Relaxed structures from a DFT study of a regular O atom near the interface of amorphous Al2O3 on β-Ga2O3(-201)

They can include metastable forms and reference structures, such as a clean host or a free molecule. Learned potentials proposed many of the starting structures, and made any amorphous part.

A reaction's end (Al48Ga60HO162, charge +1), relaxed in HSE06:
271
Lattice="10.5862 0 0 0.3246 10.5813 0 0 0 25.3893" pbc="T T T"
Ga 5.958 8.674 0.129
Al 0.454 9.928 0.059
Ga 3.659 6.653 0.254
Ga 9.852 2.243 0.374
Ga 7.821 0.141 0.453
Ga 1.675 4.218 0.502
O 3.367 4.846 0.821
O 5.44 6.933 0.761
O 7.598 9.063 1.022
O 0.968 2.646 1.089
O 0.385 5.503 1.068
O 4.742 9.954 1.11
O 9.576 0.464 1.188
O 6.195 4.008 1.153
O 8.382 6.132 1.168
O 6.632 1.434 1.263
O 3.865 1.903 1.261
O 2.598 7.696 1.305
O 10.482 8.491 1.325
O 1.832 10.427 1.336
O 8.803 3.384 1.421
Ga 6.447 5.885 2.022
Ga 4.33 3.758 2.1
Ga 8.68 8.023 2.194
Ga 3.2 9.278 2.187
Ga 2.059 1.596 2.258
Ga 1.028 7.198 2.274
Ga 5.049 0.797 2.444
Ga 7.257 2.903 2.487
Ga 9.367 4.949 2.486
Ga 10.831 10.111 2.651
O 4.924 5.318 3.11
O 7.102 7.366 3.142
O 2.738 3.223 3.151
O 3.303 0.385 3.316
O 5.493 2.53 3.341
O 9.886 6.717 3.266
O 7.652 4.641 3.361
O 2.069 6.028 3.429
O 4.284 8.183 3.418
O 1.475 8.835 3.425
O 9.237 9.454 3.448
O 0.605 1.082 3.493
O 6.449 10.252 3.505
O 8.313 1.765 3.598
O 10.513 3.928 3.568
Ga 3.777 6.496 3.966
Ga 5.979 8.535 4.022
Ga 1.645 4.362 4.082
Ga 7.781 0.105 4.166
Ga 9.991 2.271 4.159
Ga 9.757 6.88 5.145
Ga 3.197 0.518 5.178
Ga 5.381 2.648 5.208
Ga 7.56 4.769 5.216
Ga 1.383 8.953 5.27
O 4.902 0.956 5.713
O 7.078 3.081 5.748
O 9.267 5.204 5.722
O 0.855 7.273 5.739
O 3.073 9.426 5.751
O 4.228 3.84 5.949
O 1.496 4.486 5.94
O 3.671 6.602 5.867
O 5.868 8.707 5.9
O 7.688 0.258 6.001
O 2.066 1.714 5.975
O 9.872 2.392 6.003
O 6.413 5.961 5.954
O 8.614 8.055 5.957
O 10.797 10.166 5.993
Ga 4.854 5.385 6.947
Ga 4.104 8.352 6.948
Ga 0.504 1.139 6.991
Ga 8.108 2.033 7.021
Ga 2.681 3.255 6.98
Ga 10.289 4.146 6.994
Ga 1.902 6.234 6.964
Ga 7.056 7.492 6.961
Ga 9.234 9.592 6.991
Ga 6.259 10.486 6.982
O 2.525 7.787 7.949
O 9.318 0.784 8.007
O 6.544 1.454 7.999
O 0.919 2.908 7.997
O 8.727 3.582 8.009
O 3.108 5.029 7.989
O 0.345 5.668 7.997
O 5.28 7.13 7.978
O 7.461 9.235 7.994
O 4.714 9.9 7.972
O 1.546 0.068 8.219
O 3.727 2.195 8.21
O 5.895 4.325 8.214
O 8.087 6.43 8.218
O 10.275 8.529 8.221
Ga 3.242 0.512 8.76
Ga 5.405 2.653 8.789
Ga 7.576 4.77 8.803
Ga 9.78 6.856 8.789
Ga 1.386 8.967 8.771
Ga 5.185 7.256 9.844
Ga 9.211 0.912 9.861
Ga 0.802 3.046 9.855
Ga 2.996 5.154 9.858
Ga 7.363 9.365 9.856
O 0.319 1.362 10.408
O 2.501 3.474 10.404
O 4.685 5.592 10.434
O 6.872 7.69 10.425
O 9.051 9.813 10.416
O 3.134 0.64 10.621
O 8.056 2.112 10.636
O 10.229 4.239 10.629
O 4.024 8.441 10.622
O 1.272 9.093 10.63
O 6.204 10.573 10.613
O 5.308 2.774 10.652
O 7.482 4.897 10.671
O 1.845 6.339 10.666
O 9.682 6.996 10.655
Ga 1.369 0.285 11.623
Ga 6.494 1.532 11.635
Ga 8.679 3.66 11.646
Ga 4.655 9.99 11.614
Ga 3.545 2.416 11.656
Ga 5.712 4.535 11.706
Ga 0.27 5.769 11.668
Ga 7.902 6.638 11.706
Ga 2.468 7.88 11.652
Ga 10.099 8.74 11.659
O 1.997 1.816 12.634
O 10.72 10.293 12.621
O 4.741 1.179 12.707
O 6.943 3.305 12.728
O 4.137 3.965 12.656
O 6.334 6.075 12.709
O 8.537 8.185 12.659
O 2.89 9.62 12.665
O 7.529 0.46 12.839
O 9.724 2.593 12.833
O 9.133 5.434 12.758
O 0.698 7.548 12.778
O 5.691 8.931 12.837
O 1.299 4.689 12.851
O 3.47 6.86 12.947
Ga 9.231 0.91 13.326
Ga 0.834 3.009 13.38
Ga 2.972 5.162 13.428
Ga 5.168 7.289 13.446
Ga 7.378 9.365 13.403
Al 2.814 9.74 14.429
Al 4.681 1.215 14.502
Al 6.913 3.378 14.52
Al 9.159 5.516 14.57
Al 0.582 7.657 14.582
O 4.468 10.162 14.946
O 6.307 1.761 14.985
O 8.567 3.903 15.046
O 0.203 5.994 15.111
O 1.321 0.246 15.159
O 9.116 0.982 15.168
O 0.757 2.917 15.215
O 5.676 4.512 15.208
O 2.889 5.049 15.237
O 2.18 8.249 15.157
O 8.031 6.69 15.308
O 5.356 7.388 15.299
O 7.287 9.504 15.253
O 3.54 2.301 15.366
O 10.01 8.763 15.394
Al 6.441 6.071 15.866
Al 1.868 1.719 16.018
Al 7.341 0.694 16.081
Al 4.069 3.898 16.064
Al 10.543 10.367 16.143
Al 9.67 2.754 16.179
Al 5.584 9.071 16.156
Al 1.373 5.179 16.419
Al 8.475 8.298 16.394
O 7.995 2.31 16.976
Al 2.351 8.329 16.956
O 5.669 0.141 17.072
O 0.131 1.382 17.122
O 10.504 4.189 17.183
O 8.755 10.219 17.213
O 1.521 6.797 17.348
O 6.768 8.104 17.338
O 3.961 9.074 17.262
O 2.687 4.205 17.394
O 6.896 5.276 17.36
O 1.05 9.465 17.458
O 2.62 1.055 17.577
O 5.111 3.484 17.712
O 9.306 7.21 17.705
Al 4.116 0.167 17.904
Al 7.008 3.429 18.01
Al 1.086 0.428 18.293
Al 8.153 6 18.33
Al 3.824 4.191 18.679
Al 0.334 7.426 18.681
Al 7.902 0.451 18.772
Al 10.17 4.155 18.901
O 8.423 4.312 18.947
O 6.843 1.892 19.123
Al 6.612 8.299 19.1
O 10.694 5.766 19.577
O 2.105 7.915 19.637
O 4.442 0.529 19.692
O 4.213 5.605 19.653
O 7.426 6.818 19.719
O 4.907 8.407 19.703
O 7.552 9.635 19.71
O 9.175 0.615 19.907
O 0.313 2.897 19.889
O 10.309 8.569 19.931
O 1.181 0.184 19.968
O 3.189 3.178 20.039
Al 3.618 7.219 20.111
Al 5.605 1.833 20.306
H 3.943 3.312 20.67
Al 4.416 9.756 20.812
Al 10.507 1.234 20.924
Al 1.66 3.198 20.927
O 5.549 3.579 20.889
Al 1.236 9.097 20.866
Al 9.073 9.567 20.885
Al 4.981 5.316 21.346
Al 0.237 5.917 21.333
Al 7.942 6.482 21.385
O 1.528 4.738 21.785
O 9.181 5.231 21.829
O 4.082 6.872 21.794
O 2.93 9.453 21.775
O 8.649 7.988 21.916
O 10.617 10.222 21.941
O 5.553 1.408 22.017
O 1.514 1.865 21.988
O 0.895 7.387 22.026
O 6.376 6.181 22.078
O 5.555 9.302 22.071
O 9.447 2.18 22.245
O 8.174 10.464 22.35
O 4.218 4.372 22.723
Al 5.532 3.075 22.805
Al 5.467 7.641 22.833
Al 6.531 10.551 22.819
Al 8.846 3.714 22.904
Al 9.268 0.623 23.245
Al 2.599 4.777 23.226
O 7.125 3.654 23.444
Al 3.098 9.419 23.572
Al 1.709 1.728 23.716
Al 8.635 8.288 23.668
Al 0.979 7.393 23.763
O 6.914 7.976 23.962
O 3.038 0.544 24.104
O 2.029 3.417 24.184
O 2.213 6.174 24.233
O 9.866 7.03 24.239
O 4.271 8.176 24.18
O 1.53 8.967 24.287
O 0.214 1.028 24.378
O 5.217 2.395 24.43
O 9.684 4.147 24.404
O 9.424 9.709 24.421
O 6.179 10.478 24.538
O 8.231 1.655 24.687
Al 4.459 0.939 25.19
Al 6.784 2.846 25.161
Al 9.569 5.65 25.303

A reaction's end (Al48Ga60HO162, charge +1), relaxed in HSE06:
271
Lattice="10.5862 0 0 0.3246 10.5813 0 0 0 25.3893" pbc="T T T"
Al 0.472 9.945 0.043
Ga 5.978 8.714 0.137
Ga 3.685 6.686 0.244
Ga 7.851 0.167 0.435
Ga 9.882 2.258 0.361
Ga 1.691 4.243 0.477
O 3.39 4.87 0.782
O 5.461 6.962 0.763
O 7.618 9.099 1.022
O 0.989 2.672 1.076
O 0.412 5.532 1.07
O 4.768 9.968 1.102
O 9.603 0.484 1.179
O 6.658 1.462 1.243
O 3.9 1.932 1.221
O 6.202 4.04 1.163
O 8.403 6.147 1.163
O 2.608 7.712 1.288
O 10.495 8.51 1.318
O 1.854 10.441 1.321
O 8.787 3.406 1.372
Ga 6.455 5.907 2.022
Ga 4.347 3.782 2.081
Ga 2.075 1.611 2.239
Ga 8.695 8.045 2.192
Ga 3.218 9.293 2.173
Ga 1.04 7.209 2.265
Ga 5.066 0.809 2.415
Ga 7.267 2.918 2.495
Ga 9.371 4.966 2.481
Ga 10.848 10.123 2.641
O 2.753 3.243 3.123
O 4.93 5.337 3.104
O 7.115 7.385 3.134
O 3.318 0.408 3.295
O 5.504 2.538 3.332
O 9.895 6.73 3.263
O 7.667 4.649 3.361
O 2.08 6.04 3.421
O 4.293 8.197 3.411
O 1.489 8.847 3.416
O 9.253 9.472 3.443
O 0.624 1.096 3.48
O 10.521 3.934 3.546
O 6.461 10.269 3.495
O 8.332 1.776 3.586
Ga 3.785 6.512 3.967
Ga 5.988 8.553 4.017
Ga 1.654 4.373 4.068
Ga 7.792 0.119 4.161
Ga 10.009 2.279 4.158
Ga 9.762 6.883 5.144
Ga 3.201 0.522 5.164
Ga 5.384 2.648 5.201
Ga 7.567 4.769 5.22
Ga 1.388 8.956 5.263
O 4.905 0.957 5.706
O 7.084 3.078 5.739
O 9.276 5.202 5.716
O 0.862 7.275 5.732
O 3.079 9.43 5.739
O 4.231 3.84 5.945
O 1.501 4.485 5.928
O 3.676 6.605 5.864
O 5.872 8.709 5.895
O 7.692 0.26 5.997
O 2.069 1.713 5.969
O 9.877 2.392 5.999
O 6.417 5.96 5.953
O 8.616 8.055 5.954
O 10.8 10.166 5.99
Ga 4.856 5.383 6.948
Ga 4.104 8.354 6.946
Ga 0.508 1.137 6.991
Ga 8.108 2.03 7.021
Ga 2.683 3.253 6.976
Ga 10.291 4.144 6.994
Ga 1.903 6.233 6.962
Ga 7.057 7.491 6.962
Ga 9.236 9.591 6.992
Ga 6.259 10.485 6.979
O 2.525 7.787 7.944
O 9.316 0.78 8.006
O 6.542 1.453 7.996
O 0.919 2.904 7.995
O 8.726 3.581 8.004
O 3.106 5.025 7.988
O 0.346 5.666 7.993
O 5.279 7.127 7.977
O 7.459 9.232 7.992
O 4.714 9.899 7.968
O 1.546 0.062 8.217
O 3.726 2.19 8.208
O 5.895 4.319 8.212
O 8.088 6.423 8.216
O 10.275 8.522 8.22
Ga 3.241 0.508 8.763
Ga 5.403 2.648 8.793
Ga 7.576 4.765 8.807
Ga 9.779 6.85 8.795
Ga 1.384 8.962 8.774
Ga 5.177 7.24 9.846
Ga 9.2 0.898 9.865
Ga 0.794 3.032 9.857
Ga 2.985 5.139 9.861
Ga 7.352 9.35 9.857
O 0.31 1.346 10.405
O 2.494 3.457 10.404
O 4.676 5.574 10.432
O 6.865 7.673 10.423
O 9.041 9.797 10.414
O 3.126 0.624 10.624
O 8.042 2.096 10.64
O 10.221 4.223 10.638
O 4.012 8.42 10.626
O 1.262 9.077 10.633
O 6.191 10.555 10.618
O 5.297 2.76 10.656
O 7.475 4.881 10.674
O 1.833 6.322 10.67
O 9.672 6.977 10.66
Ga 1.354 0.266 11.625
Ga 6.48 1.515 11.643
Ga 4.642 9.97 11.62
Ga 3.532 2.399 11.664
Ga 8.667 3.644 11.654
Ga 5.697 4.518 11.712
Ga 0.26 5.751 11.683
Ga 7.89 6.619 11.713
Ga 2.458 7.857 11.661
Ga 10.085 8.723 11.663
O 1.982 1.797 12.635
O 10.703 10.278 12.621
O 4.727 1.162 12.716
O 6.924 3.287 12.737
O 4.122 3.948 12.665
O 6.32 6.057 12.707
O 8.522 8.167 12.661
O 2.875 9.598 12.665
O 7.512 0.439 12.844
O 9.706 2.572 12.838
O 9.117 5.407 12.774
O 0.681 7.526 12.782
O 5.675 8.905 12.841
O 1.292 4.669 12.863
O 3.456 6.832 12.961
Ga 9.213 0.89 13.339
Ga 0.817 2.988 13.383
Ga 7.361 9.342 13.408
Ga 2.961 5.136 13.462
Ga 5.156 7.262 13.459
Al 2.791 9.713 14.429
Al 4.662 1.194 14.516
Al 6.88 3.36 14.531
Al 9.137 5.478 14.593
Al 0.554 7.629 14.59
O 4.443 10.139 14.948
O 6.288 1.742 15.004
O 8.536 3.861 15.076
O 0.184 5.965 15.119
O 1.292 0.211 15.157
O 9.081 0.962 15.18
O 0.73 2.876 15.212
O 5.656 4.497 15.23
O 2.158 8.22 15.153
O 2.867 5.011 15.275
O 8.01 6.655 15.325
O 5.337 7.358 15.31
O 7.262 9.473 15.256
O 3.521 2.282 15.378
O 9.981 8.737 15.401
Al 6.425 6.048 15.907
Al 1.844 1.684 16.005
Al 7.31 0.656 16.1
Al 4.052 3.871 16.112
Al 9.643 2.709 16.192
Al 5.561 9.039 16.16
Al 10.496 10.337 16.161
Al 1.359 5.154 16.445
Al 8.447 8.279 16.412
Al 2.334 8.302 16.948
O 5.641 0.108 17.07
O 0.101 1.347 17.119
O 7.977 2.241 17.058
O 10.49 4.156 17.169
O 8.717 10.191 17.231
O 1.499 6.78 17.346
O 6.744 8.068 17.343
O 3.94 9.035 17.26
O 6.893 5.241 17.398
O 2.663 4.188 17.464
O 1.024 9.426 17.466
O 2.59 1.021 17.558
O 5.088 3.473 17.709
O 9.283 7.192 17.715
Al 4.082 0.127 17.898
Al 6.984 3.394 18.062
Al 1.062 0.401 18.282
Al 8.167 5.954 18.357
Al 3.824 4.129 18.741
Al 0.311 7.429 18.661
Al 7.806 0.516 18.793
Al 10.194 4.114 18.888
O 8.448 4.266 18.962
Al 6.621 8.278 19.105
O 6.66 1.908 19.165
O 10.688 5.749 19.534
O 4.247 5.589 19.638
O 2.107 7.888 19.645
O 4.357 0.471 19.662
O 7.431 6.788 19.743
O 4.918 8.357 19.717
O 7.544 9.627 19.708
O 0.413 2.857 19.827
O 9.136 0.66 19.889
O 10.302 8.569 19.926
O 1.163 0.168 19.957
O 3.491 3.03 20.129
Al 3.617 7.186 20.121
Al 5.267 2.025 20.251
Al 1.845 3.067 20.791
Al 1.231 9.091 20.848
Al 4.407 9.727 20.79
Al 10.505 1.249 20.898
Al 9.06 9.6 20.863
O 5.867 3.727 20.992
Al 5.159 5.367 21.238
Al 0.298 5.867 21.272
Al 8.002 6.506 21.405
O 1.595 4.662 21.647
H 3.868 3.702 21.716
O 9.245 5.249 21.826
O 4.142 6.813 21.799
O 2.924 9.418 21.768
O 5.475 1.461 21.949
O 8.654 8.034 21.927
O 10.604 10.235 21.92
O 1.558 1.841 21.954
O 0.91 7.336 22.002
O 6.443 6.224 22.138
O 5.54 9.317 22.073
O 9.495 2.206 22.234
O 8.161 10.527 22.335
O 4.119 4.228 22.523
Al 5.775 3.064 22.739
Al 6.18 0.032 22.754
Al 5.493 7.663 22.846
Al 8.945 3.748 22.902
Al 9.274 0.644 23.227
Al 2.503 4.776 23.164
O 7.249 3.722 23.504
Al 3.111 9.426 23.561
Al 1.728 1.724 23.679
Al 0.971 7.401 23.734
Al 8.633 8.319 23.675
O 6.919 8.012 23.985
O 3.066 0.558 24.084
O 2.047 3.417 24.157
O 2.195 6.159 24.188
O 9.866 7.059 24.239
O 4.264 8.162 24.176
O 1.536 8.971 24.265
O 0.242 1.033 24.361
O 5.308 2.465 24.376
O 9.795 4.178 24.399
O 9.432 9.737 24.412
O 6.183 10.524 24.493
O 8.273 1.674 24.674
Al 4.503 1.01 25.132
Al 6.855 2.892 25.189
Al 9.6 5.675 25.303
